Relaxed structures: Hg0.6875Cd0.3125Te/Cd0.75Mg0.25Te on CdTe(001)

Each layer is strained to the substrate's lattice, and an alloy is one quasirandom cell.

A superlattice of the two layers (Cd25Hg18Mg5Te48), relaxed in r2SCAN:
96
Lattice="9.232 0 0 0 9.232 0 0 0 39.0664" pbc="T T T"
Hg 0 0 0.817
Cd 4.615 0 0.826
Hg 0.001 4.617 0.823
Hg 4.616 4.617 0.825
Te 2.308 0 2.457
Te 6.924 0 2.455
Te 2.307 4.616 2.462
Te 6.926 4.616 2.46
Hg 2.307 2.307 4.097
Hg 6.925 2.307 4.096
Hg 2.307 6.925 4.095
Hg 6.924 6.925 4.094
Te 0 2.308 5.734
Te 4.617 2.309 5.736
Te -0.001 6.925 5.731
Te 4.616 6.92 5.735
Hg 0 0 7.367
Hg 0.001 4.617 7.367
Cd 4.618 4.614 7.368
Hg 4.617 9.23 7.369
Te 6.925 0 9.012
Te 2.313 4.62 9.004
Te 6.919 4.617 9.007
Te 2.308 9.227 9.007
Hg 2.31 2.308 10.639
Cd 6.924 2.311 10.635
Cd 2.309 6.921 10.642
Cd 6.923 6.922 10.638
Te 4.623 2.303 12.275
Te 9.229 2.307 12.27
Te -0.001 6.927 12.266
Te 4.616 6.931 12.27
Cd 4.614 -0.001 13.912
Hg 9.231 0.001 13.915
Hg 0 4.617 13.906
Hg 4.617 4.617 13.909
Te 2.312 0 15.546
Te 6.917 0 15.548
Te 2.307 4.617 15.54
Te 6.926 4.618 15.543
Hg 2.312 2.311 17.179
Hg 6.919 2.311 17.181
Hg 2.312 6.922 17.181
Hg 6.919 6.923 17.184
Te 0 2.309 18.818
Te 4.614 2.337 18.835
Te 0.001 6.922 18.82
Te 4.614 6.898 18.836
Cd 0.001 0 20.442
Cd 4.615 0.002 20.423
Cd 0.001 4.615 20.45
Mg 4.615 4.618 20.431
Te 2.343 4.618 22.041
Te 6.888 4.616 22.036
Te 2.314 9.23 22.067
Te 6.917 9.231 22.063
Cd 2.326 2.315 23.685
Cd 6.906 2.315 23.682
Cd 2.324 6.917 23.692
Cd 6.906 6.916 23.685
Te 9.231 2.31 25.29
Te 9.227 6.922 25.299
Te 4.617 2.308 25.35
Te 4.619 6.923 25.355
Mg 4.623 0 26.91
Cd 9.223 0.002 26.928
Mg 4.623 4.615 26.91
Cd 9.222 4.613 26.929
Te 2.341 0.001 28.508
Te 6.889 0.029 28.534
Te 2.339 4.615 28.503
Te 6.889 4.582 28.531
Cd 2.324 2.31 30.146
Mg 6.919 2.306 30.141
Cd 2.319 6.922 30.139
Cd 6.913 6.92 30.129
Te 9.208 2.309 31.724
Te 9.23 6.921 31.748
Te 4.651 2.34 31.763
Te 4.617 6.894 31.789
Cd 0 0.006 33.366
Cd 4.62 0.008 33.367
Mg 4.616 4.609 33.377
Cd 9.23 4.608 33.377
Te 2.308 0.004 34.995
Te 6.927 0.001 35.003
Te 2.334 4.613 34.972
Te 6.896 4.615 34.978
Cd 2.311 2.316 36.62
Cd 6.921 2.316 36.623
Cd 2.311 6.917 36.614
Cd 6.921 6.916 36.621
Te 0.001 2.312 38.244
Te 0.002 6.921 38.241
Te 4.615 2.302 38.255
Te 4.614 6.931 38.252
